Relaxed structures from a DFT study of the aqueous cleavage of the Si-O bond of Si(OSiH3)2(NH2)-OSiH3 (a cluster model of silicon oxynitride) by HF2⁻; 3 further explicit waters

They can include metastable forms and fragments. Learned potentials proposed many of the starting structures.

The reactants' complex (2 F, 18 H, 1 N, 6 O and 4 Si atoms, charge -1, singlet), relaxed in B3LYP-D4 in a continuum of water:
31
pbc="F F F"
N -1.109 -0.132 -1.281
Si 0.486 -0.122 -0.5
O 0.209 0.118 1.06
Si 0.321 0.977 2.47
O 1.173 -1.541 -0.795
Si 1.951 -2.937 -0.372
O 1.337 1.087 -1.148
Si 2.657 1.49 -2.072
F -2.378 2.04 -0.604
F -2.608 -1.847 -0.04
O -1.064 -2.966 1.726
O -3.569 0.377 1.13
O -0.352 3.552 0.012
H -1.067 -0.283 -2.295
H -1.733 -0.897 -0.851
H 0.559 0.002 3.558
H -0.947 1.699 2.705
H 1.453 1.926 2.38
H 2.22 -2.933 1.084
H 1.096 -4.085 -0.74
H 3.225 -2.991 -1.124
H 2.287 1.407 -3.503
H 3.034 2.874 -1.716
H 3.765 0.553 -1.776
H -1.631 0.789 -1.099
H -1.654 -2.529 1.052
H -0.482 -2.258 2.036
H -3.162 1.051 0.534
H -3.265 -0.481 0.751
H 0.396 3.063 -0.363
H -1.147 2.995 -0.217

The products' complex (2 F, 18 H, 1 N, 6 O and 4 Si atoms, charge -1, singlet), relaxed in B3LYP-D4 in a continuum of water:
31
pbc="F F F"
N -1.019 -2.418 0.168
Si -0.002 -1.048 -0.805
O -1.462 -0.353 -1.187
Si -1.943 0.87 -2.178
O 0.55 -2.272 -1.783
Si 1.519 -2.347 -3.112
O 0.698 2.996 0.472
Si -0.738 2.965 1.27
F 2.39 1.205 1
F 0.878 0.143 -1.673
O 1.924 1.054 3.612
O -0.34 -0.636 3.125
O 0.751 -0.719 0.627
H -1.591 -2.02 0.919
H -0.407 -3.116 0.601
H -1.376 2.175 -1.764
H -3.421 0.942 -2.091
H -1.553 0.596 -3.584
H 1.578 -3.77 -3.525
H 0.964 -1.545 -4.229
H 2.893 -1.878 -2.808
H -1.594 4.018 0.67
H -1.426 1.654 1.15
H -0.571 3.256 2.72
H 2.158 1.137 2.654
H 1.42 0.029 0.672
H 0.002 -0.692 2.199
H -1.655 -2.925 -0.453
H 1.117 0.498 3.595
H 1.393 2.288 0.68
H -1.137 -0.09 3.059

An intermediate (2 F, 18 H, 1 N, 6 O and 4 Si atoms, charge -1, singlet), relaxed in B3LYP-D4 in a continuum of water:
31
pbc="F F F"
N -1.062 1.309 0.427
Si -0.29 0.153 -0.899
O -1.07 1.027 -2.072
Si -1.147 0.944 -3.717
O 1.202 0.63 -0.362
Si 2.759 0.249 -0.747
O -1.078 -1.141 -0.199
Si -1.158 -2.73 -0.669
F -0.083 0.636 2.95
F 0.423 -0.895 -2.087
O -2.09 -1.059 2.588
O 1.542 2.669 2.669
O 1.655 -1.279 2.475
H -0.816 2.286 0.248
H -2.084 1.261 0.442
H 0.19 1.138 -4.328
H -2.043 2.039 -4.159
H -1.711 -0.352 -4.164
H 3.631 0.997 0.19
H 3.018 -1.202 -0.598
H 3.076 0.664 -2.135
H -2.078 -3.389 0.288
H 0.168 -3.385 -0.589
H -1.709 -2.862 -2.037
H 1.343 -1.726 1.676
H 0.994 -0.554 2.632
H 0.922 1.907 2.821
H -0.721 1.081 1.383
H -1.37 -0.436 2.852
H -1.934 -1.156 1.631
H 1.522 3.175 3.493

An intermediate (2 F, 18 H, 1 N, 6 O and 4 Si atoms, charge -1, singlet), relaxed in B3LYP-D4 in a continuum of water:
31
pbc="F F F"
N -0.882 -2.059 -0.151
Si 0.477 -0.644 0.048
O -0.185 -0.339 1.653
Si 0.565 0.452 2.872
O 1.676 0.598 0.257
Si 3.225 0.83 -0.167
O -0.651 0.453 -0.731
Si -0.378 2.029 -1.088
F -0.116 -1.023 -3.645
F 1.509 -1.875 0.681
O -3.298 -0.148 -0.951
O -2.943 -0.129 1.871
O 1.082 -1.11 -1.588
H -1.662 -1.964 0.504
H -0.465 -2.977 0.019
H 1.935 -0.05 3.153
H 0.635 1.922 2.673
H -0.252 0.218 4.095
H 4.074 -0.366 0.084
H 3.768 1.955 0.639
H 3.375 1.19 -1.603
H -1.602 2.512 -1.784
H -0.187 2.882 0.112
H 0.767 2.237 -2.009
H -3.742 0.618 -1.343
H 0.394 -1.055 -2.734
H -3.226 -0.11 0.933
H -1.282 -2.083 -1.092
H -2.335 0.083 -0.952
H 1.683 -1.868 -1.569
H -1.961 -0.179 1.811

An intermediate (2 F, 18 H, 1 N, 6 O and 4 Si atoms, charge -1, singlet), relaxed in B3LYP-D4 in a continuum of water:
31
pbc="F F F"
N -1.433 -1.495 -0.726
Si -0.113 -0.04 -0.874
O -0.974 0.851 0.345
Si -2.328 1.746 0.338
O 1.087 1.217 -1.101
Si 1.532 2.402 -0.072
O 0.822 -0.872 0.371
Si 2.174 -1.774 0.209
F -1.123 0.615 -2.112
F 0.657 -1 -2.086
O 2.499 0.947 -3.4
O -2.491 -1.666 2.09
O -0.052 -0.688 2.905
H -1.024 -2.395 -0.986
H -2.232 -1.346 -1.346
H -2.233 2.958 -0.52
H -2.589 2.203 1.73
H -3.516 0.969 -0.113
H 2.769 3.02 -0.62
H 1.839 1.903 1.294
H 0.515 3.48 0.051
H 3.247 -1.082 -0.55
H 1.914 -3.087 -0.442
H 2.688 -2.049 1.577
H -0.142 0.245 3.149
H 0.28 -0.676 1.967
H -1.645 -1.328 2.476
H -1.804 -1.594 0.231
H 1.983 1.047 -2.56
H 2.284 0.046 -3.682
H -2.592 -2.558 2.454
